Relaxed structures: P21 HfZrO4(10-2) [ferroelectric hafnia (210)] on P2/c YTaO4(001)

1 cell of HfZrO4(10-2) on 2 of YTaO4(001), with [010] along [100]; the film is strained by +0.9% and −4.4% in the plane and +1.8% along its normal. The learned potential PET-MAD placed the film on the substrate, for up to three pairs of terminations. DFT then relaxed up to 6 Å on each side of the interface, with the rest of the substrate held and the rest of the film rigid, and the same atoms of each slab alone.

The interface (16 Hf, 120 O, 14 Ta, 14 Y and 16 Zr atoms), relaxed in r2SCAN+rVV10:
180
Lattice="5.1082 0 0 0 10.8633 0 0 0 51.2" pbc="T T F"
O 0.202 2.719 6.749
O 0.202 8.15 6.749
O 3.307 0.319 6.92
O 3.307 5.75 6.92
Ta 4.409 1.507 7.796
Y 1.83 4.14 7.838
Ta 4.409 6.939 7.796
Y 1.83 9.572 7.838
O 0.621 0.375 8.547
O 0.621 5.806 8.547
O 3.093 2.471 8.888
O 3.093 7.902 8.888
O 0.446 2.992 9.359
O 0.446 8.424 9.359
O 3.041 5.033 9.613
O 3.041 10.465 9.613
Y 1.645 1.291 10.439
Y 1.645 6.723 10.439
Ta 4.214 3.819 10.45
Ta 4.214 9.251 10.45
O 0.248 5.043 11.257
O 0.248 10.475 11.257
O 2.868 3.033 11.664
O 2.868 8.465 11.664
O 0.135 2.419 11.875
O 0.135 7.851 11.875
O 2.726 0.444 12.291
O 2.726 5.876 12.291
Ta 3.907 1.658 13.084
Y 1.353 4.16 13.084
Ta 3.907 7.089 13.084
Y 1.353 9.592 13.084
O 5.089 0.444 13.877
O 5.089 5.876 13.877
O 2.576 2.379 14.359
O 4.938 3.053 14.438
O 2.576 7.81 14.359
O 4.938 8.485 14.438
O 2.425 4.988 14.921
O 2.425 10.419 14.921
Y 1.053 1.271 15.713
Ta 3.607 3.774 15.713
Y 1.053 6.703 15.713
Ta 3.607 9.206 15.713
O 4.788 4.988 16.506
O 4.788 10.419 16.506
O 2.275 3.053 16.988
O 2.275 8.485 16.988
O 4.637 2.379 17.067
O 4.637 7.81 17.067
O 2.124 0.444 17.55
O 2.124 5.876 17.55
Ta 3.306 1.658 18.342
Y 0.752 4.16 18.342
Ta 3.306 7.089 18.342
Y 0.752 9.592 18.342
O 4.488 0.444 19.135
O 4.488 5.876 19.135
O 1.984 2.385 19.587
O 1.947 7.81 19.566
O 4.303 8.519 19.677
O 4.356 3.058 19.793
O 1.836 4.966 20.195
O 1.775 10.407 20.186
Y 0.452 1.256 20.999
Ta 3.008 3.772 21.028
Y 0.523 6.663 20.964
Ta 2.98 9.208 20.962
O 3.983 10.559 21.836
O 3.999 5.151 21.912
O 1.71 2.896 22.132
O 4.246 7.867 22.232
O 1.774 8.291 22.152
O 4.166 2.477 22.506
O 1.419 0.256 22.877
O 1.467 5.762 22.989
Ta 3.056 6.748 23.32
Ta 2.865 1.326 23.462
Y 0.087 9.47 23.686
Y 0.32 4.003 23.856
O 3.929 0.251 24.421
O 4.123 5.765 24.472
O 3.007 8.07 24.61
O 1.988 2.39 24.732
O 0.355 8.725 25.701
O 4.884 3.246 25.84
Zr 4.119 7.222 26.315
Hf 1.186 1.915 26.623
O 0.347 5.718 26.751
O 5.06 0.362 26.872
O 2.9 5.61 26.913
O 2.46 0.294 27.003
O 2.542 8.022 27.362
Zr 1.226 9.588 27.428
Hf 4.202 4.237 27.552
O 2.565 2.909 27.681
Hf 1.612 6.345 28.317
O 5.064 7.735 28.261
O 0.043 2.47 28.396
Zr 3.858 0.731 28.556
O 0.135 10.076 29.106
O 0.287 4.923 29.208
O 2.883 4.787 29.345
O 2.695 9.901 29.259
O 2.229 1.401 29.707
Zr 1.562 3.26 29.742
O 2.309 7.34 29.995
Hf 4.044 8.503 29.98
O 4.745 0.938 30.742
Hf 1.463 10.685 30.792
O 4.832 6.889 31.05
Zr 4.068 5.055 31.07
O 0.253 3.436 31.392
O 2.789 3.323 31.557
O 0.233 9.21 31.578
O 2.809 9.119 31.724
O 2.226 5.654 32.015
Zr 1.509 7.509 32.067
O 2.217 0.825 32.357
Hf 4.075 1.891 32.357
Hf 1.523 4.053 33.149
O 4.773 5.119 33.15
Zr 4.064 9.3 33.439
O 4.779 0.29 33.494
O 0.254 7.689 33.781
O 0.233 2.621 33.947
O 2.789 7.597 33.927
O 2.809 2.53 34.094
Zr 1.509 0.92 34.437
O 2.226 9.927 34.384
O 2.217 5.099 34.727
Hf 4.075 6.165 34.727
Hf 1.523 8.327 35.519
O 4.773 9.393 35.52
Zr 4.064 2.711 35.809
O 4.779 4.564 35.864
O 0.254 1.1 36.151
O 2.789 1.007 36.297
O 0.233 6.895 36.317
O 2.809 6.804 36.464
O 2.226 3.338 36.754
Zr 1.509 5.194 36.807
O 2.217 9.373 37.097
Hf 4.075 10.439 37.097
Hf 1.523 1.737 37.889
O 4.773 2.803 37.89
Zr 4.064 6.984 38.179
O 4.779 8.838 38.233
O 0.254 5.374 38.521
O 0.233 0.305 38.687
O 2.789 5.281 38.667
O 2.809 0.214 38.834
O 2.284 7.609 39.188
Zr 1.519 9.437 39.185
O 2.194 2.708 39.495
Hf 3.997 3.796 39.461
Hf 1.475 5.962 40.226
O 4.88 7.162 40.276
Zr 4.13 0.37 40.474
O 4.793 2.226 40.526
O 0.332 9.719 40.908
O 0.128 4.585 40.994
O 2.851 9.603 41.074
O 2.669 4.422 41.178
Zr 1.254 2.913 41.72
O 2.647 1.206 41.816
O 2.488 6.816 41.891
Hf 4.207 8.198 41.938
O 0.105 0.797 42.584
Hf 1.691 10.296 42.779
Zr 3.728 4.887 42.894
O 5.024 6.489 42.96
O 4.987 3.366 43.315
O 2.437 3.237 43.409
O 0.382 8.909 43.381
Hf 3.682 1.71 43.529
O 2.916 8.731 43.517
Zr 1.658 7.203 43.722
O 2.506 0.394 44.339
O 2.721 5.744 44.438

The strained slab of P21 HfZrO4(10-2) [ferroelectric hafnia (210)] alone (16 Hf, 64 O and 16 Zr atoms), relaxed in r2SCAN+rVV10:
96
Lattice="5.1082 0 0 0 10.8633 0 0 0 32" pbc="T T F"
O 0.179 8.745 6.691
O 5.055 3.237 6.788
Zr 4.197 7.289 7.377
Hf 1.109 1.912 7.591
O 0.353 5.772 7.593
O 4.971 0.387 7.718
O 2.925 5.582 7.738
O 2.415 0.261 7.825
O 2.469 8.01 8.171
Zr 1.151 9.596 8.239
Hf 4.236 4.199 8.338
O 2.643 2.832 8.543
Hf 1.643 6.298 9.177
O 5.036 7.689 9.22
O 0.078 2.425 9.307
Zr 3.787 0.72 9.401
O 0.29 4.898 10.035
O 0.099 10.08 9.96
O 2.668 9.901 10.134
O 2.877 4.779 10.209
O 2.213 1.402 10.597
Zr 1.562 3.267 10.637
O 2.315 7.327 10.852
Hf 4.019 8.529 10.892
O 4.732 0.928 11.637
Hf 1.433 10.694 11.661
Zr 4.053 5.062 11.934
O 4.827 6.884 11.937
O 0.24 3.447 12.263
O 2.776 3.32 12.438
O 0.22 9.207 12.458
O 2.796 9.116 12.605
O 2.212 5.651 12.895
Zr 1.496 7.506 12.948
O 2.204 0.822 13.238
Hf 4.062 1.888 13.238
Hf 1.51 4.05 14.03
O 4.76 5.116 14.031
Zr 4.051 9.297 14.32
O 4.766 0.287 14.374
O 0.241 7.686 14.662
O 0.22 2.618 14.828
O 2.776 7.594 14.807
O 2.796 2.527 14.975
Zr 1.496 0.917 15.318
O 2.212 9.924 15.265
O 2.204 5.096 15.607
Hf 4.062 6.162 15.607
Hf 1.51 8.324 16.399
O 4.76 9.39 16.401
Zr 4.051 2.708 16.69
O 4.766 4.561 16.744
O 0.241 1.097 17.032
O 2.776 1.004 17.177
O 0.22 6.892 17.198
O 2.796 6.801 17.344
O 2.212 3.335 17.635
Zr 1.496 5.191 17.688
O 2.204 9.37 17.977
Hf 4.062 10.436 17.977
Hf 1.51 1.734 18.769
O 4.76 2.8 18.77
Zr 4.051 6.981 19.059
O 4.766 8.835 19.114
O 0.241 5.371 19.401
O 2.776 5.278 19.547
O 0.22 0.302 19.568
O 2.796 0.211 19.714
O 2.271 7.606 20.068
Zr 1.506 9.434 20.066
Hf 3.984 3.793 20.341
O 2.181 2.705 20.376
Hf 1.462 5.959 21.107
O 4.867 7.159 21.156
Zr 4.117 0.367 21.355
O 4.78 2.223 21.407
O 0.319 9.716 21.788
O 0.115 4.582 21.875
O 2.838 9.6 21.954
O 2.656 4.419 22.058
Zr 1.24 2.91 22.601
O 2.634 1.203 22.696
O 2.475 6.813 22.772
Hf 4.194 8.195 22.818
O 0.092 0.794 23.464
Hf 1.677 10.294 23.659
Zr 3.715 4.884 23.775
O 5.01 6.486 23.841
O 4.974 3.363 24.196
O 2.424 3.234 24.29
O 0.369 8.906 24.261
Hf 3.669 1.707 24.41
O 2.903 8.728 24.398
Zr 1.645 7.2 24.603
O 2.493 0.391 25.22
O 2.708 5.741 25.319
